Relaxed structures from a DFT study of (benzene)(1,3-cyclohexadiene)ruthenium adsorbed on TiN(111), with a full layer of O in the places of the next N, and H on one O in three

They can include metastable forms and reference structures, such as a clean host or a free molecule. Learned potentials proposed many of the starting structures, and made any amorphous part.

A slab (C12H18N36O24RuTi48), relaxed in r2SCAN+rVV10 with the first 48 atoms held:
139
Lattice="10.3475 0 0 -5.1737 8.9612 0 0 0 31" pbc="T T F"
O 1.725 0 5
O 6.898 0 5
O -0.862 1.494 5
O 4.311 1.494 5
O 1.725 2.987 5
O 6.898 2.987 5
O -0.862 4.481 5
O 4.311 4.481 5
O -3.449 5.974 5
O 1.725 5.974 5
O -0.862 7.468 5
O 4.311 7.468 5
Ti 3.449 0 5.95
Ti 8.623 0 5.95
Ti 0.862 1.494 5.95
Ti 6.036 1.494 5.95
Ti -1.725 2.987 5.95
Ti 3.449 2.987 5.95
Ti 0.862 4.481 5.95
Ti 6.036 4.481 5.95
Ti -1.725 5.974 5.95
Ti 3.449 5.974 5.95
Ti -4.311 7.468 5.95
Ti 0.862 7.468 5.95
N 0 0 7.17
N 5.174 0 7.17
N 2.587 1.494 7.17
N 7.761 1.494 7.17
N 0 2.987 7.17
N 5.174 2.987 7.17
N -2.587 4.481 7.17
N 2.587 4.481 7.17
N 0 5.974 7.17
N 5.174 5.974 7.17
N -2.587 7.468 7.17
N 2.587 7.468 7.17
Ti 1.725 0 8.389
Ti 6.898 0 8.389
Ti -0.862 1.494 8.389
Ti 4.311 1.494 8.389
Ti 1.725 2.987 8.389
Ti 6.898 2.987 8.389
Ti -0.862 4.481 8.389
Ti 4.311 4.481 8.389
Ti -3.449 5.974 8.389
Ti 1.725 5.974 8.389
Ti -0.862 7.468 8.389
Ti 4.311 7.468 8.389
N 0.86 1.497 9.616
N 6.034 1.497 9.616
N -1.72 2.988 9.615
N 3.453 2.988 9.616
N 0.861 4.478 9.614
N 6.034 4.478 9.614
N -1.726 5.979 9.616
N 3.448 5.978 9.616
N -4.307 7.468 9.616
N 0.867 7.468 9.616
N -1.727 8.957 9.614
N 3.447 8.957 9.613
Ti 2.587 1.494 10.839
Ti 7.761 1.493 10.836
Ti -2.586 4.48 10.839
Ti 2.587 4.479 10.839
Ti 0 5.975 10.84
Ti 5.173 5.974 10.841
Ti 0 8.959 10.839
Ti 5.173 8.959 10.839
Ti 0.002 2.991 10.854
Ti 5.175 2.988 10.854
Ti -2.587 7.469 10.857
Ti 2.588 7.469 10.856
N -0.858 1.501 12.067
N 4.315 1.503 12.067
N 1.712 2.985 12.068
N 6.886 2.989 12.067
N -0.857 4.469 12.069
N 4.317 4.471 12.071
N -3.444 5.983 12.07
N 1.728 5.984 12.068
N -0.872 7.468 12.073
N 4.3 7.468 12.068
N -3.442 8.949 12.07
N 1.73 8.949 12.067
Ti 6.075 1.428 13.241
Ti 0.901 4.545 13.248
Ti 3.483 5.918 13.25
Ti 3.492 0.07 13.257
Ti 8.657 0.059 13.255
Ti 0.902 1.424 13.25
Ti 3.368 2.989 13.253
Ti 8.542 2.986 13.251
Ti 6.076 4.551 13.26
Ti -1.683 5.905 13.251
Ti 0.791 7.469 13.263
Ti 5.955 7.467 13.253
O 5.173 0.001 14.272
O 2.586 1.49 14.27
O 7.759 1.492 14.257
O 2.584 4.478 14.266
O 7.759 4.476 14.271
O 0 5.967 14.275
O 5.171 5.969 14.276
O 5.173 8.96 14.269
O -0.003 2.981 14.387
O 5.173 2.981 14.388
O -2.588 7.466 14.386
O 2.587 7.469 14.4
H -2.593 7.469 15.349
H 5.183 2.948 15.351
H -0.011 2.965 15.351
H 2.593 7.478 15.381
H 6.556 0.437 16.245
H 1.3 5.555 16.19
H 9.138 0.337 16.265
H 3.807 5.444 16.269
C 1.825 5.683 17.129
C 7.126 0.441 17.166
C 8.552 0.382 17.177
C 3.24 5.62 17.174
Ru 2.582 7.582 18.098
C 1.097 5.956 18.31
H 0.02 6.058 18.266
C 3.911 5.84 18.398
H 4.994 5.854 18.422
H 10.175 0.013 18.527
H 5.458 0.212 18.494
C 9.115 0.257 18.486
C 6.536 0.367 18.467
H 9.058 2.135 19.536
H 6.741 2.237 19.511
C 8.62 1.131 19.62
C 7.088 1.199 19.607
C 1.772 6.111 19.554
C 3.176 6.054 19.599
H 3.698 6.227 20.531
H 1.209 6.33 20.452
H 8.978 0.722 20.569
H 6.677 0.829 20.55

A slab (C12H18N36O24RuTi48), relaxed in r2SCAN+rVV10 with the first 48 atoms held:
139
Lattice="10.3475 0 0 -5.1737 8.9612 0 0 0 31" pbc="T T F"
O 1.725 0 5
O 6.898 0 5
O -0.862 1.494 5
O 4.311 1.494 5
O 1.725 2.987 5
O 6.898 2.987 5
O -0.862 4.481 5
O 4.311 4.481 5
O -3.449 5.974 5
O 1.725 5.974 5
O -0.862 7.468 5
O 4.311 7.468 5
Ti 3.449 0 5.95
Ti 8.623 0 5.95
Ti 0.862 1.494 5.95
Ti 6.036 1.494 5.95
Ti -1.725 2.987 5.95
Ti 3.449 2.987 5.95
Ti 0.862 4.481 5.95
Ti 6.036 4.481 5.95
Ti -1.725 5.974 5.95
Ti 3.449 5.974 5.95
Ti -4.311 7.468 5.95
Ti 0.862 7.468 5.95
N 0 0 7.17
N 5.174 0 7.17
N 2.587 1.494 7.17
N 7.761 1.494 7.17
N 0 2.987 7.17
N 5.174 2.987 7.17
N -2.587 4.481 7.17
N 2.587 4.481 7.17
N 0 5.974 7.17
N 5.174 5.974 7.17
N -2.587 7.468 7.17
N 2.587 7.468 7.17
Ti 1.725 0 8.389
Ti 6.898 0 8.389
Ti -0.862 1.494 8.389
Ti 4.311 1.494 8.389
Ti 1.725 2.987 8.389
Ti 6.898 2.987 8.389
Ti -0.862 4.481 8.389
Ti 4.311 4.481 8.389
Ti -3.449 5.974 8.389
Ti 1.725 5.974 8.389
Ti -0.862 7.468 8.389
Ti 4.311 7.468 8.389
N 0.86 1.497 9.616
N 6.035 1.498 9.615
N -1.72 2.988 9.616
N 3.453 2.987 9.616
N 0.86 4.477 9.614
N 6.034 4.478 9.614
N -1.726 5.978 9.615
N 3.448 5.978 9.615
N -4.308 7.468 9.616
N 0.867 7.468 9.616
N -1.727 8.957 9.613
N 3.447 8.958 9.614
Ti 0 -0.001 10.84
Ti 5.174 0 10.836
Ti 2.585 1.492 10.839
Ti 7.761 1.494 10.84
Ti -2.587 4.48 10.84
Ti 2.587 4.481 10.838
Ti -0.002 5.973 10.838
Ti 5.172 5.974 10.839
Ti 0.001 2.988 10.856
Ti 5.176 2.99 10.854
Ti -2.586 7.47 10.856
Ti 2.588 7.469 10.854
N -0.857 1.502 12.07
N 4.316 1.5 12.068
N 1.711 2.987 12.069
N 6.885 2.986 12.069
N -0.857 4.471 12.071
N 4.316 4.469 12.069
N -3.443 5.981 12.068
N 1.731 5.982 12.067
N -0.876 7.467 12.067
N 4.3 7.468 12.071
N -3.442 8.95 12.069
N 1.733 8.951 12.067
Ti 3.369 2.987 13.25
Ti 0.787 7.469 13.241
Ti 5.968 7.468 13.248
Ti 3.486 0.062 13.258
Ti 8.664 0.07 13.26
Ti 0.902 1.423 13.252
Ti 6.077 1.424 13.252
Ti 8.542 2.989 13.252
Ti 6.074 4.546 13.251
Ti 0.902 4.552 13.256
Ti -1.688 5.91 13.258
Ti 3.492 5.905 13.254
O 2.585 1.493 14.267
O 7.758 1.49 14.272
O 2.584 4.478 14.27
O 7.754 4.479 14.276
O 0.001 5.973 14.27
O 5.173 5.971 14.268
O 0.002 8.959 14.257
O 5.172 8.957 14.276
O -0.001 2.985 14.386
O 5.169 2.98 14.389
O -2.583 7.463 14.399
O 2.583 7.464 14.388
H 0.003 2.986 15.348
H 5.15 2.957 15.352
H -2.562 7.445 15.375
H 2.556 7.457 15.351
H 6.623 5.454 16.219
H -0.389 7.292 16.191
H 3.37 0.436 16.303
H 5.636 7.75 16.294
C -0.624 7.794 17.122
C 3.794 0.046 17.226
C 6.51 5.962 17.168
C 5.951 7.263 17.21
H 5.103 1.655 17.794
C 4.228 1.122 18.2
Ru -2.411 7.373 18.219
H 3.433 1.867 18.294
H 7.433 4.381 18.331
C 6.967 5.358 18.361
C -0.294 7.217 18.382
H 0.187 6.248 18.457
C -4.556 7.943 18.451
H -4.977 8.939 18.472
C -0.78 7.96 19.505
C 4.559 0.504 19.563
C 6.839 6.046 19.591
C -4.119 7.332 19.639
H 5.583 0.756 19.872
H 3.9 0.905 20.337
H -3.119 5.605 20.5
H -0.722 7.458 20.47
H -4.194 7.859 20.581

A slab (C12H18N36O24RuTi48), relaxed in r2SCAN+rVV10 with the first 48 atoms held:
139
Lattice="10.3475 0 0 -5.1737 8.9612 0 0 0 31" pbc="T T F"
O 1.725 0 5
O 6.898 0 5
O -0.862 1.494 5
O 4.311 1.494 5
O 1.725 2.987 5
O 6.898 2.987 5
O -0.862 4.481 5
O 4.311 4.481 5
O -3.449 5.974 5
O 1.725 5.974 5
O -0.862 7.468 5
O 4.311 7.468 5
Ti 3.449 0 5.95
Ti 8.623 0 5.95
Ti 0.862 1.494 5.95
Ti 6.036 1.494 5.95
Ti -1.725 2.987 5.95
Ti 3.449 2.987 5.95
Ti 0.862 4.481 5.95
Ti 6.036 4.481 5.95
Ti -1.725 5.974 5.95
Ti 3.449 5.974 5.95
Ti -4.311 7.468 5.95
Ti 0.862 7.468 5.95
N 0 0 7.17
N 5.174 0 7.17
N 2.587 1.494 7.17
N 7.761 1.494 7.17
N 0 2.987 7.17
N 5.174 2.987 7.17
N -2.587 4.481 7.17
N 2.587 4.481 7.17
N 0 5.974 7.17
N 5.174 5.974 7.17
N -2.587 7.468 7.17
N 2.587 7.468 7.17
Ti 1.725 0 8.389
Ti 6.898 0 8.389
Ti -0.862 1.494 8.389
Ti 4.311 1.494 8.389
Ti 1.725 2.987 8.389
Ti 6.898 2.987 8.389
Ti -0.862 4.481 8.389
Ti 4.311 4.481 8.389
Ti -3.449 5.974 8.389
Ti 1.725 5.974 8.389
Ti -0.862 7.468 8.389
Ti 4.311 7.468 8.389
N 0.861 1.497 9.615
N 6.034 1.498 9.616
N -1.721 2.987 9.616
N 3.454 2.988 9.615
N 0.861 4.477 9.614
N 6.034 4.478 9.614
N -1.726 5.978 9.616
N 3.448 5.979 9.616
N -4.307 7.468 9.616
N 0.867 7.468 9.616
N -1.726 8.957 9.613
N 3.446 8.958 9.614
Ti 5.175 0 10.839
Ti 10.346 0 10.839
Ti 2.586 1.493 10.837
Ti 7.759 1.493 10.841
Ti 2.588 4.481 10.838
Ti 7.76 4.48 10.84
Ti -0.001 5.974 10.838
Ti 5.173 5.974 10.84
Ti 0 2.989 10.854
Ti 5.176 2.99 10.856
Ti -2.585 7.47 10.854
Ti 2.589 7.469 10.856
N -0.856 1.501 12.068
N 4.318 1.501 12.066
N 1.712 2.987 12.068
N 6.885 2.986 12.07
N -0.854 4.471 12.068
N 4.318 4.471 12.068
N -3.445 5.981 12.069
N 1.73 5.983 12.068
N -0.875 7.467 12.069
N 4.299 7.468 12.071
N -3.443 8.949 12.068
N 1.73 8.953 12.073
Ti 3.379 2.988 13.246
Ti 8.549 2.989 13.243
Ti 3.49 0.068 13.252
Ti 8.664 0.071 13.258
Ti 0.904 1.425 13.251
Ti 6.071 1.431 13.261
Ti 6.071 4.541 13.256
Ti 0.903 4.551 13.257
Ti -1.684 5.904 13.252
Ti 3.491 5.905 13.251
Ti 0.783 7.47 13.25
Ti 5.957 7.467 13.253
O 2.586 1.486 14.256
O 7.761 1.493 14.275
O 2.585 4.48 14.265
O 7.76 4.479 14.265
O -0.001 5.971 14.27
O 5.175 5.971 14.277
O -0.005 8.958 14.273
O 5.173 8.96 14.273
O 0.003 2.984 14.388
O 5.162 2.987 14.402
O -2.586 7.465 14.388
O 2.585 7.464 14.386
H 2.576 7.451 15.348
H 0.021 2.98 15.352
H 5.096 2.968 15.376
H -2.57 7.474 15.351
H 7.322 2.757 16.112
H 2.55 3.187 16.246
H 4.202 1.334 16.315
H 6.178 4.992 16.296
H 1.765 1.833 17.034
C 2.572 2.573 17.147
C 7.153 3.201 17.084
C 3.902 1.841 17.231
C 6.499 4.466 17.187
H 8.081 1.558 18.142
H 2.331 4.5 18.112
C 7.587 2.517 18.239
C 4.245 1.159 18.442
Ru 5.381 2.957 18.419
C 2.355 3.442 18.389
H 4.738 0.193 18.473
C 6.247 5.01 18.459
H 5.708 5.945 18.551
H 1.384 3.226 18.858
C 3.471 3.223 19.386
C 7.302 3.052 19.517
C 3.987 1.909 19.626
C 6.632 4.298 19.627
H 3.456 3.892 20.245
H 7.585 2.512 20.412
H 4.282 1.546 20.605
H 6.383 4.693 20.604

The free adsorbate (C12H14Ru), relaxed in r2SCAN+rVV10:
27
C12H14Ru
Ru -0.017 -0.371 -0.302
C 0.661 -2.26 -1.3
C -0.751 -2.198 -1.362
C -1.498 -2.001 -0.176
C -0.84 -1.906 1.083
C 0.563 -1.958 1.146
C 1.315 -2.108 -0.055
H 1.243 -2.377 -2.205
H -1.259 -2.272 -2.315
H -2.574 -1.901 -0.227
H -1.418 -1.739 1.983
H 1.071 -1.835 2.093
H 2.397 -2.09 -0.015
C 0.867 2.198 1.125
C -0.665 2.263 1.13
C -1.232 1.385 0.032
C -0.655 1.408 -1.278
C 0.768 1.346 -1.283
C 1.35 1.275 0.024
H 1.301 3.198 0.989
H 1.24 1.831 2.084
H -1.059 1.928 2.092
H -1.013 3.296 0.999
H -2.309 1.238 0.077
H -1.231 1.364 -2.196
H 1.332 1.253 -2.204
H 2.411 1.035 0.061

A slab (C12H18N36O24RuTi48), relaxed in rev-vdW-DF2 with the first 48 atoms held:
139
Lattice="10.362 0 0 -5.181 8.9737 0 0 0 31.0434" pbc="T T F"
O 1.727 0 5.007
O 6.908 0 5.007
O -0.863 1.496 5.007
O 4.317 1.496 5.007
O 1.727 2.991 5.007
O 6.908 2.991 5.007
O -0.863 4.487 5.007
O 4.317 4.487 5.007
O -3.454 5.982 5.007
O 1.727 5.982 5.007
O -0.863 7.479 5.007
O 4.317 7.479 5.007
Ti 3.454 0 5.958
Ti 8.635 0 5.958
Ti 0.863 1.496 5.958
Ti 6.045 1.496 5.958
Ti -1.727 2.991 5.958
Ti 3.454 2.991 5.958
Ti 0.863 4.487 5.958
Ti 6.045 4.487 5.958
Ti -1.727 5.982 5.958
Ti 3.454 5.982 5.958
Ti -4.317 7.479 5.958
Ti 0.863 7.479 5.958
N 0 0 7.18
N 5.181 0 7.18
N 2.591 1.496 7.18
N 7.772 1.496 7.18
N 0 2.991 7.18
N 5.181 2.991 7.18
N -2.591 4.487 7.18
N 2.591 4.487 7.18
N 0 5.982 7.18
N 5.181 5.982 7.18
N -2.591 7.479 7.18
N 2.591 7.479 7.18
Ti 1.727 0 8.401
Ti 6.908 0 8.401
Ti -0.863 1.496 8.401
Ti 4.317 1.496 8.401
Ti 1.727 2.991 8.401
Ti 6.908 2.991 8.401
Ti -0.863 4.487 8.401
Ti 4.317 4.487 8.401
Ti -3.454 5.982 8.401
Ti 1.727 5.982 8.401
Ti -0.863 7.479 8.401
Ti 4.317 7.479 8.401
N 0.861 1.499 9.629
N 6.042 1.499 9.629
N -1.723 2.992 9.629
N 3.458 2.992 9.629
N 0.862 4.484 9.627
N 6.042 4.484 9.628
N -1.728 5.987 9.63
N 3.453 5.986 9.629
N -4.313 7.478 9.629
N 0.868 7.479 9.629
N -1.729 8.97 9.628
N 3.452 8.97 9.627
Ti 2.59 1.496 10.853
Ti 7.772 1.496 10.851
Ti 0.002 2.995 10.869
Ti 5.182 2.992 10.869
Ti -2.59 4.487 10.854
Ti 2.591 4.486 10.853
Ti -0.001 5.984 10.855
Ti 5.181 5.983 10.855
Ti -2.591 7.479 10.872
Ti 2.592 7.48 10.871
Ti -0.001 8.971 10.853
Ti 5.181 8.972 10.854
N -0.86 1.502 12.082
N 4.321 1.505 12.081
N 1.715 2.989 12.082
N 6.895 2.993 12.082
N -0.859 4.475 12.083
N 4.323 4.477 12.086
N -3.449 5.991 12.086
N 1.73 5.992 12.081
N -0.874 7.478 12.087
N 4.306 7.478 12.083
N -3.448 8.962 12.085
N 1.732 8.961 12.081
Ti 3.496 0.069 13.274
Ti 8.669 0.058 13.273
Ti 0.902 1.426 13.268
Ti 6.083 1.43 13.257
Ti 3.373 2.992 13.27
Ti 8.554 2.99 13.268
Ti 0.902 4.552 13.264
Ti 6.084 4.557 13.277
Ti -1.685 5.914 13.269
Ti 3.487 5.927 13.266
Ti 0.794 7.478 13.279
Ti 5.963 7.478 13.272
O 5.18 0.001 14.297
O 2.589 1.493 14.297
O 7.768 1.494 14.284
O 2.588 4.484 14.291
O 7.77 4.483 14.298
O 0.002 5.975 14.302
O 5.178 5.978 14.303
O 5.178 8.973 14.299
O -0.003 2.986 14.412
O 5.18 2.985 14.413
O -2.592 7.476 14.412
O 2.589 7.479 14.425
H -0.011 2.973 15.386
H 5.19 2.952 15.386
H -2.594 7.48 15.385
H 2.588 7.484 15.419
H 1.394 5.463 16.236
H 6.448 0.381 16.264
H 3.915 5.509 16.345
H 9.047 0.436 16.367
C 6.995 0.408 17.208
C 1.901 5.631 17.186
C 3.321 5.658 17.248
C 8.426 0.437 17.266
Ru 2.53 7.588 18.156
H 0.051 5.906 18.301
C 1.141 5.872 18.36
H 5.293 0.057 18.481
C 6.367 0.284 18.492
C 3.965 5.928 18.483
H 5.053 6.006 18.521
C 8.953 0.34 18.597
H 10.032 0.159 18.677
H 6.405 2.156 19.572
H 8.733 2.218 19.641
C 1.79 6.078 19.616
C 6.826 1.135 19.663
C 8.363 1.177 19.719
C 3.2 6.107 19.677
H 1.199 6.269 20.512
H 6.414 0.718 20.595
H 3.703 6.32 20.621
H 8.727 0.796 20.686

A slab (C12H18N36O24RuTi48), relaxed in vdW-DF2 with the first 48 atoms held:
139
Lattice="10.6041 0 0 -5.3021 9.1834 0 0 0 31.7688" pbc="T T F"
O 1.768 0 5.124
O 7.069 0 5.124
O -0.883 1.531 5.124
O 4.418 1.531 5.124
O 1.768 3.061 5.124
O 7.069 3.061 5.124
O -0.883 4.592 5.124
O 4.418 4.592 5.124
O -3.535 6.122 5.124
O 1.768 6.122 5.124
O -0.883 7.653 5.124
O 4.418 7.653 5.124
Ti 3.534 0 6.098
Ti 8.837 0 6.098
Ti 0.883 1.531 6.098
Ti 6.186 1.531 6.098
Ti -1.768 3.061 6.098
Ti 3.534 3.061 6.098
Ti 0.883 4.592 6.098
Ti 6.186 4.592 6.098
Ti -1.768 6.122 6.098
Ti 3.534 6.122 6.098
Ti -4.418 7.653 6.098
Ti 0.883 7.653 6.098
N 0 0 7.348
N 5.302 0 7.348
N 2.651 1.531 7.348
N 7.953 1.531 7.348
N 0 3.061 7.348
N 5.302 3.061 7.348
N -2.651 4.592 7.348
N 2.651 4.592 7.348
N 0 6.122 7.348
N 5.302 6.122 7.348
N -2.651 7.653 7.348
N 2.651 7.653 7.348
Ti 1.768 0 8.597
Ti 7.069 0 8.597
Ti -0.883 1.531 8.597
Ti 4.418 1.531 8.597
Ti 1.768 3.061 8.597
Ti 7.069 3.061 8.597
Ti -0.883 4.592 8.597
Ti 4.418 4.592 8.597
Ti -3.535 6.122 8.597
Ti 1.768 6.122 8.597
Ti -0.883 7.653 8.597
Ti 4.418 7.653 8.597
N 3.532 9.179 9.85
N 0.882 1.535 9.853
N 6.183 1.535 9.852
N -1.762 3.063 9.852
N 3.539 3.062 9.852
N 0.881 4.588 9.851
N 6.183 4.588 9.851
N -1.769 6.128 9.853
N 3.533 6.127 9.852
N -4.413 7.653 9.852
N 0.888 7.654 9.851
N -1.77 9.179 9.852
Ti 2.651 1.532 11.099
Ti 7.954 1.532 11.094
Ti 0.002 3.066 11.129
Ti 5.303 3.063 11.128
Ti -2.65 4.591 11.1
Ti 2.652 4.59 11.098
Ti -0.001 6.124 11.1
Ti 5.301 6.123 11.1
Ti -2.652 7.655 11.132
Ti 2.652 7.655 11.13
Ti -5.302 9.181 11.098
Ti -0.001 9.18 11.098
N -0.88 1.538 12.362
N 4.42 1.539 12.364
N 1.756 3.06 12.365
N 7.058 3.064 12.363
N -0.88 4.582 12.366
N 4.423 4.583 12.367
N -3.531 6.13 12.368
N 1.769 6.131 12.363
N -0.893 7.653 12.369
N 4.409 7.653 12.364
N -3.53 9.173 12.368
N 1.771 9.173 12.361
Ti 3.584 0.082 13.587
Ti 8.878 0.071 13.579
Ti 0.929 1.45 13.581
Ti 6.231 1.456 13.567
Ti 3.44 3.065 13.584
Ti 8.742 3.061 13.581
Ti 0.928 4.669 13.576
Ti 6.231 4.675 13.59
Ti -1.718 6.044 13.581
Ti 3.575 6.056 13.575
Ti 0.798 7.654 13.592
Ti 6.09 7.654 13.585
O 5.303 0.002 14.608
O 10.6 0 14.608
O 2.65 1.529 14.607
O 7.952 1.529 14.592
O 2.649 4.591 14.604
O 7.952 4.588 14.608
O 0.002 6.117 14.612
O 5.298 6.118 14.613
O -0.004 3.057 14.726
O 5.301 3.056 14.727
O -2.653 7.652 14.727
O 2.65 7.656 14.729
H -0.01 3.046 15.697
H 5.312 3.027 15.697
H -2.656 7.654 15.697
H 2.654 7.665 15.714
H 6.686 0.525 16.695
H 1.361 5.625 16.69
H 9.267 0.505 16.764
H 3.875 5.572 16.758
C 7.234 0.537 17.628
C 1.886 5.791 17.621
C 8.668 0.524 17.666
C 3.308 5.765 17.659
Ru 2.604 7.85 18.564
H 0.074 6.123 18.771
C 1.154 6.068 18.806
H 5.529 0.256 18.913
C 6.601 0.437 18.914
C 3.985 6.019 18.881
H 5.067 6.036 18.904
H 10.298 0.211 19.039
C 9.23 0.411 18.984
H 6.742 2.292 20.02
C 8.67 1.246 20.137
C 7.116 1.26 20.096
H 9.065 2.27 20.078
C 3.246 6.234 20.089
C 1.834 6.257 20.052
H 6.705 0.854 21.025
H 3.769 6.41 21.018
H 1.269 6.452 20.953
H 9.025 0.835 21.086
